Relaxed surfaces of LiV7O16 (Pm)

Miller indices refer to the conventional cell with roughly a = 12.1 Å, b = 3.6 Å, c = 6.5 Å, beta = 107.0°. A slab's termination, or an adsorbate's site, needn't be the most stable one. Unless it was free, the lattice is the bulk crystal's, which may come from another functional.

A (001) slab (2 Li, 32 O and 14 V atoms, net moment 8 μB), relaxed in r2SCAN with the first 20 atoms held:
48
Lattice="3.631 0 0 0 11.944 0 0 0 25.4714" pbc="T T F"
V 1.815 5.919 11.32
O 1.815 3.907 11.419
O 0 9.419 11.425
Li 0 11.861 11.382
V 0 3.378 11.484
V 1.815 9.625 11.462
O 0 1.783 11.7
O 0 5.537 11.742
O 1.815 11.269 11.679
O 1.815 7.546 11.974
O 0 3.511 13.498
O 1.815 9.528 13.518
O 1.815 5.603 13.71
O 0 11.742 13.73
O 1.815 1.347 13.801
V 1.815 7.734 13.916
O 0 7.274 14.028
V 0 1.766 14.096
V 0 5.313 14.126
V 1.815 11.318 14.104
O 0 1.795 7.362
O 0 5.524 7.445
O 1.815 7.784 7.378
O 1.815 11.499 7.406
O 1.815 3.963 7.496
O 0 9.94 7.484
V 0 0.034 7.836
V 1.815 5.999 7.841
V 0 3.519 7.889
V 1.815 9.483 7.878
O 0 0.085 9.419
O 0 3.453 9.532
O 1.815 9.404 9.521
O 1.815 6.111 9.56
O 0 1.898 15.694
O 1.815 11.165 15.746
O 0 4.979 15.775
O 1.815 7.951 15.952
O 0 10.71 17.518
V 0 5.159 17.588
V 1.815 7.662 17.574
V 1.815 10.942 17.59
O 1.815 5.657 17.717
Li 0 1.655 17.754
O 0 7.161 17.963
O 1.815 0.504 18.241
O 0 3.682 18.23
O 1.815 9.14 18.389

A (210) slab (4 Li, 64 O and 28 V atoms, net moment 16 μB), relaxed in r2SCAN with the first 44 atoms held:
96
Lattice="6.4564 0 0 3.2385 13.603 0 0 0 28.434" pbc="T T F"
V 2.574 2.925 11.633
O 3.633 6.456 11.715
O 4.539 3.257 11.842
O 7.199 10.038 11.829
O 0.629 0.017 11.943
V 5.515 6.888 11.987
V 6.042 3.812 12.192
O 7.49 7.238 12.208
O 4.611 11.201 12.564
O 1.802 4.614 12.699
O 5.294 8.236 12.838
V 6.96 11.715 12.888
O 5.595 5.473 13.241
V 7.597 8.795 13.192
O 8.486 12.249 13.225
O 2.702 9.03 13.34
O 2.558 2.357 13.421
V 3.96 12.492 13.378
O 5.913 13.039 13.724
Li 4.484 9.683 13.752
O 6.346 3.25 13.985
O 6.714 10.314 14.151
V 2.124 3.975 14.443
O 0.653 0.698 14.52
V 2.574 0.987 14.703
O 3.633 4.518 14.785
O 4.539 1.319 14.912
O 7.199 8.1 14.9
O 3.868 11.681 15.014
V 5.515 4.949 15.057
V 6.042 1.873 15.262
O 7.49 5.3 15.279
O 4.611 9.263 15.634
O 1.802 2.676 15.769
O 5.294 6.297 15.909
V 6.96 9.776 15.958
O 5.595 3.535 16.311
V 7.597 6.857 16.262
O 8.486 10.31 16.295
O 2.702 7.092 16.41
V 3.96 10.553 16.448
O 2.558 0.418 16.491
Li 4.484 7.745 16.822
O 5.913 11.1 16.794
O 2.459 6.386 7.346
O 2.913 3.464 7.595
O 6.489 7.335 7.996
V 2.095 7.74 8.317
O 3.782 8.508 8.312
V 2.647 4.768 8.415
O 7.165 4.767 8.386
O 4.534 5.332 8.699
O 7.48 9.38 8.779
O 7.155 12.199 8.759
V 5.437 8.703 8.931
V 6.063 5.83 9.058
O 4.743 13.5 9.471
O 5.391 10.198 9.673
O 2.014 6.971 9.774
V 6.68 13.589 9.847
V 7.491 10.837 9.882
O 5.347 0.595 9.978
O 5.474 7.56 10.209
O 9.051 11.044 10.169
O 2.553 4.364 10.304
V 0.457 0.848 10.481
Li 4.415 11.58 10.532
O 3.005 1.565 10.582
O 6.399 5.325 10.848
O 6.641 12.319 11.119
O 0.679 2.549 11.182
V 2.126 5.907 11.375
O 6.348 1.259 17.005
O 6.701 8.277 17.316
V 2.092 1.952 17.565
O 3.917 12.099 17.845
V 5.864 12.746 17.762
O 3.625 2.458 17.913
O 7.336 6.004 17.991
O 3.728 9.427 18.011
V 5.481 2.848 18.174
O 7.503 12.842 18.206
V 6.141 0 18.351
O 1.017 3.215 18.476
O 1.698 0.506 18.734
O 5.262 4.174 19.087
V 6.814 7.414 19.113
V 1.159 4.826 19.34
O 5.637 1.314 19.354
O 4.927 7.551 19.468
V 3.574 8.737 19.534
O 8.242 8.172 19.698
O 2.694 4.997 19.794
Li 4.604 5.644 20.07
O 6.681 5.91 20.369
O 3.875 9.837 20.629

A (100) slab (1 Li, 16 O and 7 V atoms, net moment 4 μB), relaxed in r2SCAN with the first 9 atoms held:
24
Lattice="3.631 0 0 0 6.4564 0 0 0 24.5701" pbc="T T F"
O 1.815 5.595 10.635
O 0 3.633 10.652
V 0 5.515 11.162
O 0 1.034 11.576
O 0 5.294 12.756
V 0 1.14 13.418
O 1.815 0.743 13.742
O 0 2.702 13.696
Li 0 4.484 14.468
O 1.815 0.661 7.306
V 1.815 2.526 7.816
O 0 2.564 7.945
O 1.815 4.529 7.983
V 1.815 6.045 8.632
O 0 6.367 9.159
O 1.815 1.827 9.605
V 0 2.103 10.057
O 1.815 4.442 15.055
O 0 0.337 15.255
V 1.815 0.58 15.798
O 1.815 2.082 16.456
V 1.815 4.093 16.642
O 0 3.976 17.043
O 1.815 5.96 17.109

A (110) slab (3 Li, 48 O and 21 V atoms, net moment 12 μB), relaxed in r2SCAN with the first 26 atoms held:
72
Lattice="6.4564 0 0 3.2385 12.0619 0 0 0 24.8138" pbc="T T F"
O 5.595 8.905 10.609
O 7.086 3.298 10.743
O 7.199 11.867 11.544
O 2.558 5.937 11.576
O 6.346 6.945 11.894
O 1.373 1.117 11.958
V 3.721 1.696 12.141
V 2.124 7.762 12.152
O 5.247 2.298 12.331
O 3.633 8.374 12.345
V 0.721 2.572 12.417
V 5.515 8.861 12.499
O 2.675 3.189 12.612
O 7.49 9.256 12.623
O 5.294 10.381 12.978
O 7.11 4.612 13.061
V 2.574 4.939 13.164
V 7.597 11.012 13.178
O 4.539 5.313 13.282
O 9.158 11.277 13.261
V 6.042 5.938 13.48
Li 4.484 12.013 13.494
O 3.475 0.663 13.718
O 8.259 6.843 13.765
O 5.595 7.812 14.071
O 0.629 2.205 14.205
O 6.944 4.387 7.328
O 3.913 0.981 8.121
O 2.492 7.103 8.053
O 1.608 2.281 8.375
O 6.443 8.16 8.494
V 8.484 8.634 8.638
O 3.823 9.416 8.61
V 7.184 3.71 8.741
V 3.616 2.636 8.801
O 5.165 3.247 8.799
O 7.52 10.354 8.762
O 2.693 4.326 9.01
V 5.42 9.749 9.099
O 5.417 11.374 9.513
V 7.514 11.975 9.515
O 7.133 5.696 9.557
V 2.641 6.038 9.64
O 5.829 0.225 9.737
O 4.565 6.437 9.74
Li 1.157 0.985 9.925
V 6.098 7.015 9.947
O 3.429 1.934 10.34
O 8.299 7.961 10.299
O 2.607 4.821 14.998
O 7.3 10.855 15.032
O 6.262 5.779 15.314
V 2.086 6.723 15.639
V 3.716 0.693 15.705
O 1.013 0.118 15.932
O 5.197 1.405 15.922
V 0.663 1.734 15.859
O 3.617 7.304 15.897
O 2.641 2.13 15.977
V 5.522 7.671 15.995
O 7.479 8.074 16.039
V 2.677 3.982 16.601
V 7.275 10.007 16.652
O 5.468 9.239 16.797
Li 4.027 10.528 16.944
O 7.162 3.316 16.99
O 4.298 4.184 17.049
V 6.152 4.99 16.965
O 1.706 5.592 17.075
O 6.677 11.793 17.112
O 8.7 9.997 17.429
O 5.688 6.487 17.597

A (010) slab (3 Li, 48 O and 21 V atoms, net moment 12 μB), relaxed in r2SCAN with the first 24 atoms held:
72
Lattice="6.4564 0 0 3.2385 11.5024 0 0 0 23.6374" pbc="T T F"
O 2.055 0.53 10.911
V 4.358 1.192 10.911
O 5.92 1.47 10.911
Li 1.246 2.241 10.911
O 3.475 2.988 10.911
O 7.086 4.604 10.911
O 2.558 7.372 10.911
O 6.346 8.429 10.911
V 8.58 9.286 10.911
O 3.633 9.928 10.911
V 5.515 10.438 10.911
O 7.49 10.852 10.911
O 3.961 1.515 12.726
O 1.373 2.891 12.726
V 3.721 3.498 12.726
O 5.247 4.129 12.726
V 7.177 4.417 12.726
O 2.675 5.064 12.726
O 7.11 6.556 12.726
V 2.574 6.898 12.726
O 4.539 7.29 12.726
V 6.042 7.946 12.726
O 8.259 8.895 12.726
O 5.595 9.911 12.726
O 5.611 1.433 6.716
O 2.304 0.418 6.886
O 3.834 9.785 6.978
O 7.527 10.635 7.109
Li 1.03 2.037 7.171
V 4.135 1.124 7.298
O 7.061 4.459 7.275
O 2.494 7.391 7.321
O 6.315 8.507 7.343
V 8.597 9.203 7.337
O 3.41 2.933 7.353
V 5.497 10.229 7.372
V 7.146 4.314 8.867
O 1.267 2.744 9.03
V 3.661 3.46 8.98
O 7.078 6.502 9.049
V 2.577 6.891 9.009
O 4.028 1.447 9.094
O 5.198 4.06 9.054
O 2.636 4.967 9.06
O 4.531 7.284 9.076
V 6.066 7.887 9.052
O 8.272 8.885 9.11
O 5.516 10.053 9.076
O 2.694 7.335 14.534
O 6.437 8.408 14.548
V 4.283 1.217 14.629
Li 1.188 2.226 14.59
O 3.363 3.077 14.557
O 6.955 4.609 14.631
V 8.561 9.281 14.575
V 5.517 10.429 14.59
O 7.507 10.883 14.625
O 2.05 0.536 14.652
O 5.834 1.574 14.678
O 3.636 9.898 14.669
V 2.918 7.067 16.248
V 6.779 4.639 16.309
O 3.853 1.705 16.424
V 3.401 3.389 16.353
O 3.01 5.415 16.4
V 6.265 8.221 16.367
O 8.197 8.536 16.453
O 5.778 9.826 16.477
O 4.47 7.583 16.6
O 5.235 4.021 16.668
O 1.588 3.434 16.774
O 6.891 6.298 16.809

A (10-2) slab (4 Li, 64 O and 28 V atoms, net moment 16 μB), relaxed in r2SCAN with the first 39 atoms held:
96
Lattice="3.631 0 0 0 23.0048 0 0 0 28.5987" pbc="T T F"
O 1.815 4.205 11.568
O 1.815 20.107 11.634
O 1.815 14.102 12.058
O 1.815 7.366 12.279
O 0 22.467 12.319
V 0 13.711 12.38
V 0 1.057 12.541
O 1.815 1.583 12.622
O 0 15.625 12.816
V 1.815 16.098 12.832
O 1.815 17.933 12.934
O 0 10.025 12.954
V 1.815 3.548 13.071
O 0 3.065 13.374
O 0 20.008 13.736
O 0 13.068 13.888
V 1.815 19.498 13.982
O 1.815 4.937 14.14
O 0 6.889 14.117
V 1.815 7.077 14.209
O 1.815 21.48 14.223
O 0 0.641 14.516
V 0 21.803 14.621
Li 0 9.251 14.736
O 1.815 15.705 14.797
O 1.815 8.602 14.862
O 1.815 2.597 15.286
O 0 10.962 15.547
O 1.815 18.865 15.507
V 0 2.206 15.608
V 0 12.556 15.769
O 1.815 13.083 15.85
O 0 4.12 16.044
V 1.815 4.593 16.06
O 1.815 6.428 16.162
O 0 21.524 16.182
V 1.815 15.047 16.299
O 0 14.565 16.602
O 0 8.503 16.965
O 0 20.203 7.229
O 1.815 21.893 7.621
V 1.815 19.977 7.674
O 0 0.942 8.084
V 0 22.178 8.144
O 1.815 15.871 8.361
O 0 11.252 8.657
O 1.815 2.896 8.87
O 1.815 18.997 9.051
V 0 2.361 9.181
O 1.815 13.187 9.232
O 0 4.301 9.439
V 0 12.623 9.448
O 1.815 6.383 9.725
O 0 21.759 9.678
V 1.815 4.665 9.819
V 1.815 15.161 9.758
O 0 14.63 10.074
O 0 8.418 10.47
O 0 1.72 10.694
V 1.815 7.942 10.742
O 0 18.42 10.841
O 1.815 9.925 10.865
O 1.815 16.493 10.925
V 1.815 18.602 10.908
O 0 12.103 11.164
V 0 10.171 11.368
Li 0 20.786 11.435
O 0 1.423 17.102
V 1.815 8.046 17.111
O 1.815 16.507 17.339
O 0 18.516 17.436
O 1.815 10.014 17.471
V 1.815 18.769 17.499
O 0 12.146 17.78
V 0 10.288 17.918
O 1.815 20.305 18.027
O 1.815 4.339 18.097
Li 0 21.126 18.109
O 1.815 14.156 18.537
O 1.815 7.436 18.654
V 0 1.233 18.915
V 0 13.692 18.894
O 1.815 1.683 19.12
V 1.815 16.239 19.091
O 0 22.68 19.299
O 0 15.677 19.418
O 1.815 17.858 19.378
O 0 9.937 19.482
V 1.815 3.583 19.557
O 0 3.023 19.819
O 0 6.489 20.168
V 1.815 6.615 20.324
O 0 13.002 20.298
O 1.815 4.775 20.782
Li 0 8.593 20.946
O 1.815 7.842 21.423

A (111) slab (4 Li, 64 O and 28 V atoms, net moment 16 μB), relaxed in r2SCAN with the first 38 atoms held:
96
Lattice="7.4074 0 0 -1.025 12.4416 0 0 0 27.8568" pbc="T T F"
O 3.987 7.514 11.683
O 4.396 1.727 11.799
V 6.982 4.087 12.092
O 1.904 1.028 12.248
V -0.786 10.316 12.188
O 1.387 7.293 12.264
O 6.308 6.078 12.503
O 5.852 12.142 12.473
O 3.751 5.4 12.921
O 3.129 11.842 12.946
O 0.575 10.282 13.002
O 1.287 4.083 13.132
V 3.586 0.933 13.232
V 3.027 7.413 13.311
O 5.385 10.087 13.594
O 6.078 3.925 13.728
O 2.834 8.929 13.818
O 3.527 2.923 14.017
V 2.597 4.408 14.063
Li 2.129 10.662 14.104
V 5.176 11.964 14.241
V 5.699 5.776 14.261
O 5.289 1.166 14.364
O 4.749 7.427 14.364
O 2.207 6.308 14.609
O 2.616 0.52 14.725
V 5.202 2.881 15.018
V 4.842 9.11 15.114
O -0.393 6.087 15.189
O -0.901 12.263 15.174
O 4.529 4.871 15.429
O 4.072 10.936 15.399
O 1.971 4.194 15.847
O 6.203 9.075 15.928
O 1.35 10.636 15.872
O 6.914 2.876 16.058
V 1.247 6.207 16.237
V 0.781 12.168 16.158
O 1.934 7.738 7.203
O 4.77 6.381 7.413
O -0.041 5.714 7.922
O 1.997 0.625 8.055
O 1.777 3.73 8.119
V 5.989 6.827 8.303
O 1.112 10.139 8.357
V 1.81 8.484 8.591
O 5.89 8.567 8.652
V 2.31 2.252 8.754
V 1.273 5.342 9.074
O 4.029 2.408 9.164
V 1.104 11.663 9.183
O 3.34 8.575 9.324
O 0.914 7.31 9.626
O 2.514 11.844 9.927
O 6.299 1.081 10.022
O 3.01 5.445 10
O 5.593 6.542 10.024
O 1.448 2.118 10.122
V 4.914 8.64 10.262
V 5.217 2.312 10.469
O -0.103 11.57 10.475
O 0.43 5.116 10.708
O 4.85 10.19 10.79
O 5.389 4.067 10.918
V 4.25 5.709 11.095
Li 4.062 11.894 11.108
V 0.077 6.987 11.339
V 0.509 0.85 11.373
O 6.598 8.587 11.388
O 7.012 2.414 11.897
O 3.666 8.885 16.574
O 4.415 2.568 16.676
O 1.628 1.649 16.971
V 0.712 3.178 17.119
V 3.655 4.541 17.114
O 1.039 7.65 17.079
O 2.924 6.195 17.247
Li 0.26 9.404 17.244
V 3.184 10.7 17.239
O 2.414 12.375 17.323
O 0.352 5.11 17.487
O -0.186 11.68 17.662
V 3.289 1.791 17.768
V 2.9 7.977 17.952
O 5.09 4.919 18.243
O 2.14 9.778 18.242
O 4.491 11.056 18.228
O 2.723 3.506 18.282
O -0.117 3.093 18.754
V 6.671 4.783 18.829
V 6.215 10.935 18.908
O 6.589 9.302 18.974
O 3.907 7.785 19.195
Li 5.859 7.683 19.681
O 6.858 5.869 20.025
O 6.333 11.635 20.333

A (21-1) slab (4 Li, 64 O and 28 V atoms, net moment 16 μB), relaxed in r2SCAN with the first 44 atoms held:
96
Lattice="7.4074 0 0 1.043 12.4454 0 0 0 28.4079" pbc="T T F"
V 0.574 5.742 11.584
O 4.529 11.58 11.579
O 1.926 1.403 11.946
O 3.38 3.675 11.892
O 1.904 6.611 12.034
O 3.527 9.203 11.952
O 0.782 3.955 12.45
Li 4.933 4.722 12.405
O 1.971 11.395 12.353
V 5.202 9.879 12.691
V 3.586 7.238 12.799
O 6.792 0.783 12.909
V 2.876 0.16 13.038
O 6.877 5.829 13.13
O 5.639 3.291 13.425
O 5.289 8.202 13.437
O 6.914 10.609 13.432
O 4.192 1.036 13.477
O 4.154 5.95 13.677
V 8.224 11.496 13.862
O 4.298 10.917 13.966
V 5.832 1.859 14.134
O 2.616 7.999 14.148
V 7.647 4.334 14.216
O 1.706 0.343 14.504
V 6.201 6.95 14.509
O 1.6 4.883 14.817
O 7.554 2.612 14.871
O 1.748 10.411 14.877
O 7.531 7.82 14.959
O 6.556 0.158 15.278
Li 3.154 5.93 15.33
O 6.41 5.163 15.375
V 3.422 11.087 15.616
V 1.806 8.446 15.724
O 5.012 1.992 15.834
V 1.097 1.369 15.963
O 5.097 7.037 16.055
O 2.412 2.244 16.402
O 3.859 4.5 16.35
O 3.509 9.41 16.362
O 5.135 11.817 16.357
O 2.375 7.158 16.602
V 5.402 0.259 16.787
O 2.758 3.186 7.36
O 5.343 2.322 8.241
V 3.808 1.852 8.3
V 2.691 4.221 8.76
O 3.957 5.473 8.781
O 5.937 7.524 8.841
O 3.807 0.095 8.92
O 6.327 10.277 8.877
Li 6.471 3.201 9.507
O 3.039 2.658 9.719
V 5.253 6.197 9.805
V 6.948 8.773 9.825
V 5.709 11.482 10.007
O 2.203 11.781 10.022
O 1.441 4.615 10.102
O 1.229 9.192 10.123
O 0.223 2.031 10.347
O 6.059 4.807 10.36
O 7.035 12.324 10.532
O 7.172 7.025 10.803
V 2.441 10.296 10.956
V 0.263 0.572 11.138
O 4.398 6.773 11.131
O 6.074 9.655 11.11
V 2.014 3.1 11.336
O 2.447 12.119 16.9
O 8.114 9.195 16.987
V 4.03 3.091 17.065
V 5.818 5.537 17.234
O 7.247 1.652 17.406
V 4.292 7.943 17.369
O 5.684 3.895 17.863
O 7.155 6.101 17.906
O 5.52 9.123 17.951
O 7.342 11.516 18.092
O 4.541 6.524 18.325
V 7.137 9.685 18.274
O 2.882 3.541 18.542
O 4.815 1.645 18.551
V 1.783 12.111 18.68
V 6.64 2.201 18.897
O 2.187 0.768 19.159
O 2.22 10.746 19.319
Li 0.794 6.93 19.451
O 7.622 3.456 19.636
O 7.64 8.841 19.565
O 7.104 0.867 19.818
V 1.936 3.928 19.889
V 3.49 1.488 19.955
O 1.938 5.516 20.23
O 4.129 0.457 20.955
O 2.796 2.837 20.992

A (50-1) slab (5 Li, 80 O and 35 V atoms, net moment 20 μB), relaxed in r2SCAN with the first 46 atoms held:
120
Lattice="3.631 0 0 0 31.2576 0 0 0 26.3621" pbc="T T F"
O 0 25.466 11.217
O 0 29.5 11.233
V 1.815 2.312 11.268
V 0 27.106 11.258
V 0 23.529 11.435
O 1.815 27.549 11.503
O 1.815 0.34 11.627
V 1.815 29.959 11.57
O 0 21.54 11.777
O 1.815 15.01 12.032
O 1.815 23.648 11.954
O 1.815 10.907 12.177
O 0 17.145 12.247
O 1.815 6.849 12.451
V 1.815 8.5 12.476
V 0 14.76 12.479
O 0 4.965 12.685
Li 0 11.264 12.734
O 0 13.206 12.795
V 1.815 4.948 12.894
O 0 8.916 12.86
O 1.815 2.894 13.011
O 0 27.407 13.198
O 1.815 29.478 13.255
O 0 19.463 13.593
V 0 21.103 13.634
O 0 23.496 13.609
V 1.815 27.566 13.644
V 0 17.526 13.811
O 1.815 21.546 13.879
V 1.815 23.956 13.946
O 1.815 25.595 14.003
O 0 15.537 14.153
O 1.815 17.645 14.33
O 1.815 9.007 14.408
O 1.815 4.904 14.552
O 0 11.141 14.623
O 1.815 0.845 14.827
V 1.815 2.497 14.852
V 0 8.756 14.855
Li 0 5.261 15.11
O 0 30.219 15.061
O 0 2.913 15.236
O 0 7.202 15.171
V 1.815 30.203 15.27
O 1.815 28.148 15.387
O 1.815 21.703 6.863
O 1.815 18.832 7.172
O 1.815 27.001 7.31
O 0 29.031 7.443
O 0 16.91 7.64
V 1.815 20.415 7.849
V 0 26.775 7.759
Li 0 23.204 7.876
O 0 25.165 7.888
O 1.815 8.687 7.97
V 1.815 17.089 8.007
O 0 20.451 8.32
O 0 3.784 8.486
O 1.815 5.851 8.502
O 1.815 15.074 8.512
O 0 0.162 8.611
V 0 1.798 8.972
O 1.815 2.224 9.002
V 1.815 4.286 8.995
V 0 29.546 8.961
V 1.815 7.712 9.195
O 0 27.475 9.402
O 0 7.407 9.526
O 1.815 29.658 9.536
O 1.815 17.46 9.586
O 1.815 20.921 9.74
O 0 23.139 9.848
O 1.815 12.796 9.998
O 0 10.869 10.147
V 1.815 14.452 10.052
V 0 20.637 10.232
Li 0 17.289 10.365
V 1.815 10.865 10.532
O 0 14.903 10.487
O 1.815 4.259 10.7
O 1.815 8.94 10.68
O 0 19.151 10.744
O 0 2.076 10.772
O 0 21.369 15.575
O 1.815 23.502 15.723
O 0 13.474 15.951
V 0 15.122 15.958
O 0 17.422 16.004
V 0 11.563 16.169
V 1.815 21.477 16.157
O 1.815 15.515 16.292
V 1.815 17.901 16.4
O 1.815 19.57 16.45
O 0 9.536 16.599
O 1.815 11.728 16.748
O 1.815 2.981 16.763
O 0 5.455 16.981
O 1.815 30.119 16.957
V 1.815 27.729 17.148
O 1.815 26.037 17.18
V 0 2.748 17.298
V 1.815 24.165 17.419
Li 0 30.525 17.442
O 0 28.086 17.58
O 0 1.2 17.721
O 1.815 22.073 17.68
O 0 24.148 17.816
O 1.815 17.358 18.004
O 0 15.341 18.104
V 1.815 15.405 18.229
V 0 9.296 18.392
O 0 11.402 18.504
V 0 5.547 18.563
V 1.815 11.887 18.565
O 0 7.679 18.659
O 0 3.665 18.76
O 1.815 9.795 18.891
O 1.815 5.654 19.028
O 1.815 13.509 19.002
